Relaxed surfaces of Ba6Au3Sb (Amm2)

Miller indices refer to the conventional cell with roughly a = 4.9 Å, b = 12.5 Å, c = 12.7 Å. A slab's termination, or an adsorbate's site, needn't be the most stable one. Unless it was free, the lattice is the bulk crystal's, which may come from another functional.

A (011) slab (6 Au, 12 Ba and 2 Sb atoms), relaxed in r2SCAN with the first 10 atoms held:
20
Lattice="4.7731 0 0 0 8.9996 0 0 0 32.5289" pbc="T T F"
Ba 0 4.463 12.438
Au 0 1.291 13.723
Ba 2.387 7.587 13.781
Ba 2.387 3.088 15.514
Au 0 5.723 15.629
Ba 0 0.018 16.9
Au 0 3.214 18.148
Ba 2.387 5.832 18.247
Ba 2.387 1.373 20.018
Sb 0 7.697 20.105
Ba 0 0.376 7.829
Ba 2.387 5.547 9.086
Au 0 3.111 9.519
Sb 0 7.575 10.794
Ba 2.387 1.258 11.098
Ba 0 4.459 21.284
Au 0 1.352 22.602
Ba 2.387 7.646 22.92
Au 0 5.459 24.26
Ba 2.387 3.048 24.397

A (100) slab (9 Au, 18 Ba and 3 Sb atoms), relaxed in r2SCAN with the first 14 atoms held:
30
Lattice="8.9996 0 0 -0.0332 8.9995 0 0 0 30.1193" pbc="T T F"
Ba 1.34 1.418 12.673
Ba 5.799 3.189 12.673
Ba 3.055 5.923 12.673
Ba 7.554 7.655 12.673
Sb 7.664 1.331 15.06
Au 3.181 3.288 15.06
Ba -0.015 4.537 15.06
Au 5.69 5.807 15.06
Au 1.258 7.713 15.06
Ba 4.43 8.998 15.06
Ba 1.34 1.418 17.446
Ba 5.799 3.189 17.446
Ba 3.055 5.923 17.446
Ba 7.554 7.655 17.446
Ba 4.925 3.817 8.396
Ba 0.859 8.809 8.518
Au 2.804 6.194 9.416
Ba 4.866 8.575 9.607
Ba 0.187 4.42 9.729
Au 2.82 2.209 9.954
Sb 7.572 1.491 10.217
Au 6.002 5.732 10.626
Au 1.235 7.628 19.433
Au 3.226 3.089 19.473
Sb 7.324 1.592 20.034
Au 6.375 6.173 20.016
Ba 0.341 4.4 20.3
Ba 4.258 8.775 20.366
Ba 5.263 3.913 21.777
Ba 8.382 8.18 21.979

A (031) slab (9 Au, 18 Ba and 3 Sb atoms), relaxed in r2SCAN with the first 13 atoms held:
30
Lattice="4.7731 0 0 0 20.1534 0 0 0 27.7315" pbc="T T F"
Ba 2.387 19.49 11.601
Ba 0 16.095 11.794
Ba 2.387 12.666 11.919
Ba 2.387 7.813 12.362
Sb 0 10.311 13.191
Au 0 5.426 13.442
Ba 0 2.009 13.752
Au 0 18.647 14.087
Au 0 13.83 14.36
Ba 2.387 16.238 15.159
Ba 2.387 11.437 15.62
Ba 0 8.042 15.813
Ba 2.387 4.614 15.938
Ba 2.387 0.422 8.092
Ba 2.387 15.679 8.409
Sb 0 18.194 8.929
Ba 0 10.043 9.663
Au 0 13.544 9.702
Au 0 1.549 10.385
Au 0 6.496 10.621
Ba 2.387 4.036 10.745
Ba 2.387 19.974 16.28
Au 0 17.603 17.024
Sb 0 2.203 17.426
Au 0 10.576 17.868
Ba 0 14.225 17.974
Au 0 5.904 18.294
Ba 2.387 8.327 19.182
Ba 2.387 3.702 19.56
Ba 0 19.628 19.6
